Relaxed surfaces of Pt5Ge2 (C2/c)

Miller indices refer to the conventional cell with roughly a = 10.9 Å, b = 5.7 Å, c = 7.5 Å, beta = 95.8°. A slab's termination, or an adsorbate's site, needn't be the most stable one. Unless it was free, the lattice is the bulk crystal's, which may come from another functional.

A (100) slab (8 Ge and 20 Pt atoms), relaxed in RPBE:
28
Lattice="5.7009 0 0 0 7.5804 0 0 0 23.3559" pbc="T T F"
Ge 3.363 1.855 7.206
Ge 2.338 5.646 7.206
Pt 1.426 0.368 7.546
Pt 4.275 4.158 7.546
Pt 1.441 3.357 7.566
Pt 4.26 7.148 7.566
Pt 5.234 1.85 8.881
Pt 0.467 5.64 8.881
Pt 1.439 0.421 10.316
Pt 4.262 4.211 10.316
Pt 1.305 3.301 10.415
Pt 4.396 7.091 10.415
Ge 3.433 1.897 10.727
Ge 2.268 5.687 10.727
Ge 0.583 2.447 12.629
Ge 5.118 6.237 12.629
Pt 4.155 1.042 12.941
Pt 1.546 4.833 12.941
Pt 1.412 0.132 13.04
Pt 4.289 3.922 13.04
Pt 2.383 2.494 14.475
Pt 3.317 6.284 14.475
Pt 1.424 0.185 15.809
Pt 4.291 0.986 15.79
Pt 4.277 3.975 15.809
Pt 1.409 4.777 15.79
Ge 0.513 2.488 16.15
Ge 5.188 6.278 16.15

A (100) slab with H added as an adsorbate (16 Ge, 1 H and 40 Pt atoms), relaxed in RPBE with the first 28 atoms held:
57
Lattice="5.7009 7.5804 0 -5.7009 7.5804 0 0 0 23.3559" pbc="T T F"
Ge -3.363 5.646 5.956
Ge 2.338 5.646 5.956
Ge -2.338 9.436 5.956
Ge 3.363 9.436 5.956
Pt 1.441 3.357 6.316
Pt -1.426 4.158 6.296
Pt -1.441 7.148 6.316
Pt 4.26 7.148 6.316
Pt -4.275 7.949 6.296
Pt 1.426 7.949 6.296
Pt 1.441 10.938 6.316
Pt -1.426 11.739 6.296
Pt -0.467 1.85 7.631
Pt 0.467 5.64 7.631
Pt -0.467 9.43 7.631
Pt 0.467 13.22 7.631
Pt -1.439 4.211 9.066
Pt -4.262 8.002 9.066
Pt 1.439 8.002 9.066
Pt -1.439 11.792 9.066
Pt 1.305 3.301 9.165
Pt -1.305 7.091 9.165
Pt 4.396 7.091 9.165
Pt 1.305 10.882 9.165
Ge -3.433 5.687 9.477
Ge 2.268 5.687 9.477
Ge -2.268 9.477 9.477
Ge 3.433 9.477 9.477
Ge 0.587 2.487 11.391
Ge -0.583 6.288 11.392
Ge 0.581 10.077 11.389
Ge -0.578 13.859 11.386
Pt 1.543 4.874 11.699
Pt -1.54 8.669 11.714
Pt 4.162 8.655 11.692
Pt 1.55 12.463 11.706
Pt -1.397 3.973 11.796
Pt -4.292 7.754 11.826
Pt 1.41 7.766 11.793
Pt -1.409 11.548 11.801
Pt -2.385 6.334 13.235
Pt 3.313 6.33 13.232
Pt -3.31 10.127 13.229
Pt 2.392 10.124 13.224
Pt 4.31 8.611 14.522
Pt -1.44 4.029 14.575
Pt 1.431 4.82 14.56
Pt 1.41 7.828 14.551
Pt -1.416 11.609 14.58
Pt 1.417 12.4 14.566
Pt -4.256 7.869 14.676
Pt -1.428 8.572 14.669
Ge 0.503 2.564 14.92
Ge -0.492 6.301 14.911
Ge 0.515 10.124 14.914
Ge -0.499 13.907 14.898
H -2.846 8.258 15.65

A (100) slab with H added as an adsorbate (16 Ge, 1 H and 40 Pt atoms), relaxed in RPBE with the first 28 atoms held:
57
Lattice="5.7009 7.5804 0 -5.7009 7.5804 0 0 0 23.3559" pbc="T T F"
Ge -3.363 5.646 5.956
Ge 2.338 5.646 5.956
Ge -2.338 9.436 5.956
Ge 3.363 9.436 5.956
Pt 1.441 3.357 6.316
Pt -1.426 4.158 6.296
Pt -1.441 7.148 6.316
Pt 4.26 7.148 6.316
Pt -4.275 7.949 6.296
Pt 1.426 7.949 6.296
Pt 1.441 10.938 6.316
Pt -1.426 11.739 6.296
Pt -0.467 1.85 7.631
Pt 0.467 5.64 7.631
Pt -0.467 9.43 7.631
Pt 0.467 13.22 7.631
Pt -1.439 4.211 9.066
Pt -4.262 8.002 9.066
Pt 1.439 8.002 9.066
Pt -1.439 11.792 9.066
Pt 1.305 3.301 9.165
Pt -1.305 7.091 9.165
Pt 4.396 7.091 9.165
Pt 1.305 10.882 9.165
Ge -3.433 5.687 9.477
Ge 2.268 5.687 9.477
Ge -2.268 9.477 9.477
Ge 3.433 9.477 9.477
Ge 0.593 2.459 11.376
Ge -0.593 6.278 11.394
Ge 0.57 10.073 11.384
Ge -0.57 13.85 11.373
Pt 1.536 4.866 11.697
Pt 4.165 8.646 11.694
Pt -1.541 8.655 11.707
Pt 1.556 12.46 11.707
Pt -1.394 3.955 11.793
Pt 1.407 7.758 11.789
Pt -1.421 11.551 11.792
Pt -4.287 7.735 11.886
Pt 3.308 6.328 13.223
Pt -3.319 10.107 13.226
Pt 2.383 10.117 13.212
Pt -2.38 6.307 13.256
Pt 4.29 8.612 14.53
Pt -1.425 4.008 14.577
Pt 1.426 4.81 14.555
Pt 1.42 7.812 14.559
Pt -1.416 8.58 14.579
Pt -1.431 11.6 14.566
Pt 1.411 12.374 14.569
Pt -4.19 7.836 14.746
Ge -0.486 13.904 14.847
Ge 0.522 2.532 14.916
Ge -0.497 6.305 14.927
Ge 0.502 10.1 14.903
H -3.871 7.662 16.28

A (100) slab with S added as an adsorbate (16 Ge, 40 Pt and 1 S atoms), relaxed in RPBE with the first 28 atoms held:
57
Lattice="5.7009 7.5804 0 -5.7009 7.5804 0 0 0 23.3559" pbc="T T F"
Ge -3.363 5.646 5.956
Ge 2.338 5.646 5.956
Ge -2.338 9.436 5.956
Ge 3.363 9.436 5.956
Pt 1.441 3.357 6.316
Pt -1.426 4.158 6.296
Pt -1.441 7.148 6.316
Pt 4.26 7.148 6.316
Pt -4.275 7.949 6.296
Pt 1.426 7.949 6.296
Pt 1.441 10.938 6.316
Pt -1.426 11.739 6.296
Pt -0.467 1.85 7.631
Pt 0.467 5.64 7.631
Pt -0.467 9.43 7.631
Pt 0.467 13.22 7.631
Pt -1.439 4.211 9.066
Pt -4.262 8.002 9.066
Pt 1.439 8.002 9.066
Pt -1.439 11.792 9.066
Pt 1.305 3.301 9.165
Pt -1.305 7.091 9.165
Pt 4.396 7.091 9.165
Pt 1.305 10.882 9.165
Ge -3.433 5.687 9.477
Ge 2.268 5.687 9.477
Ge -2.268 9.477 9.477
Ge 3.433 9.477 9.477
Ge 0.608 2.489 11.394
Ge -0.58 6.292 11.389
Ge 0.533 10.071 11.377
Ge -0.579 13.845 11.38
Pt 1.526 4.867 11.706
Pt -1.569 8.671 11.736
Pt 4.181 8.657 11.691
Pt 1.537 12.433 11.688
Pt -1.384 3.968 11.798
Pt -4.308 7.757 11.803
Pt 1.405 7.771 11.799
Pt -1.444 11.547 11.846
Pt 2.362 10.122 13.13
Pt -2.378 6.346 13.203
Pt 3.32 6.313 13.206
Pt -3.282 10.112 13.276
Pt 1.403 7.844 14.526
Pt 1.374 12.383 14.474
Pt -1.492 3.996 14.607
Pt 1.412 4.795 14.571
Pt -4.279 7.832 14.584
Pt 4.221 8.633 14.581
Pt -1.412 8.511 14.669
Pt -1.427 11.713 14.674
Ge 0.483 2.531 14.899
Ge -0.504 6.27 14.907
Ge -0.512 13.96 14.929
Ge 1.721 10.139 15.581
S -0.77 10.114 16.143

A (100) slab with S added as an adsorbate (16 Ge, 40 Pt and 1 S atoms), relaxed in RPBE with the first 28 atoms held:
57
Lattice="5.7009 7.5804 0 -5.7009 7.5804 0 0 0 23.3559" pbc="T T F"
Ge -3.363 5.646 5.956
Ge 2.338 5.646 5.956
Ge -2.338 9.436 5.956
Ge 3.363 9.436 5.956
Pt 1.441 3.357 6.316
Pt -1.426 4.158 6.296
Pt -1.441 7.148 6.316
Pt 4.26 7.148 6.316
Pt -4.275 7.949 6.296
Pt 1.426 7.949 6.296
Pt 1.441 10.938 6.316
Pt -1.426 11.739 6.296
Pt -0.467 1.85 7.631
Pt 0.467 5.64 7.631
Pt -0.467 9.43 7.631
Pt 0.467 13.22 7.631
Pt -1.439 4.211 9.066
Pt -4.262 8.002 9.066
Pt 1.439 8.002 9.066
Pt -1.439 11.792 9.066
Pt 1.305 3.301 9.165
Pt -1.305 7.091 9.165
Pt 4.396 7.091 9.165
Pt 1.305 10.882 9.165
Ge -3.433 5.687 9.477
Ge 2.268 5.687 9.477
Ge -2.268 9.477 9.477
Ge 3.433 9.477 9.477
Ge 0.586 2.47 11.384
Ge -0.549 6.256 11.359
Ge 0.594 10.049 11.39
Ge -0.565 13.842 11.373
Pt 1.557 4.846 11.697
Pt -1.545 8.648 11.692
Pt 4.165 8.638 11.692
Pt 1.543 12.437 11.73
Pt -1.408 3.937 11.792
Pt 1.421 7.741 11.798
Pt -1.389 11.53 11.794
Pt -4.307 7.752 11.874
Pt -2.314 6.305 13.148
Pt 3.325 6.296 13.22
Pt -3.312 10.102 13.222
Pt 2.389 10.106 13.23
Pt -1.352 3.997 14.537
Pt -1.341 8.597 14.495
Pt 4.346 8.564 14.516
Pt 1.414 4.821 14.552
Pt 1.44 7.768 14.57
Pt -1.377 11.581 14.553
Pt -4.088 7.81 14.758
Pt 1.627 12.348 14.79
Ge -0.447 13.867 14.815
Ge 0.557 2.502 14.92
Ge 0.561 10.094 14.925
Ge -0.568 6.306 15.022
S -3.345 6.313 16.392

A (100) slab (16 Ge and 40 Pt atoms), relaxed in RPBE with the first 28 atoms held:
56
Lattice="5.7009 7.5804 0 -5.7009 7.5804 0 0 0 23.3559" pbc="T T F"
Ge -3.363 5.646 5.956
Ge 2.338 5.646 5.956
Ge -2.338 9.436 5.956
Ge 3.363 9.436 5.956
Pt 1.441 3.357 6.316
Pt -1.426 4.158 6.296
Pt -1.441 7.148 6.316
Pt 4.26 7.148 6.316
Pt -4.275 7.949 6.296
Pt 1.426 7.949 6.296
Pt 1.441 10.938 6.316
Pt -1.426 11.739 6.296
Pt -0.467 1.85 7.631
Pt 0.467 5.64 7.631
Pt -0.467 9.43 7.631
Pt 0.467 13.22 7.631
Pt -1.439 4.211 9.066
Pt -4.262 8.002 9.066
Pt 1.439 8.002 9.066
Pt -1.439 11.792 9.066
Pt 1.305 3.301 9.165
Pt -1.305 7.091 9.165
Pt 4.396 7.091 9.165
Pt 1.305 10.882 9.165
Ge -3.433 5.687 9.477
Ge 2.268 5.687 9.477
Ge -2.268 9.477 9.477
Ge 3.433 9.477 9.477
Ge 0.53 10.029 11.348
Ge 0.587 2.462 11.369
Ge -0.58 6.274 11.397
Ge -0.588 13.826 11.39
Pt 1.531 4.848 11.705
Pt -1.564 8.624 11.69
Pt 4.189 8.627 11.694
Pt 1.56 12.437 11.701
Pt -1.38 3.97 11.812
Pt -4.305 7.725 11.806
Pt 1.434 7.718 11.804
Pt -1.422 11.53 11.795
Pt 2.363 10.102 13.069
Pt -3.319 10.081 13.233
Pt -2.385 6.325 13.266
Pt 3.318 6.277 13.265
Pt 1.419 7.895 14.542
Pt -1.324 8.677 14.463
Pt -1.346 11.462 14.501
Pt 1.391 12.271 14.515
Pt -1.481 3.998 14.646
Pt 1.361 4.803 14.554
Pt -4.333 7.763 14.582
Pt 4.227 8.581 14.618
Ge 0.494 2.501 14.863
Ge -0.501 6.366 14.912
Ge -0.518 13.805 14.917
Ge 2.138 10.097 15.564
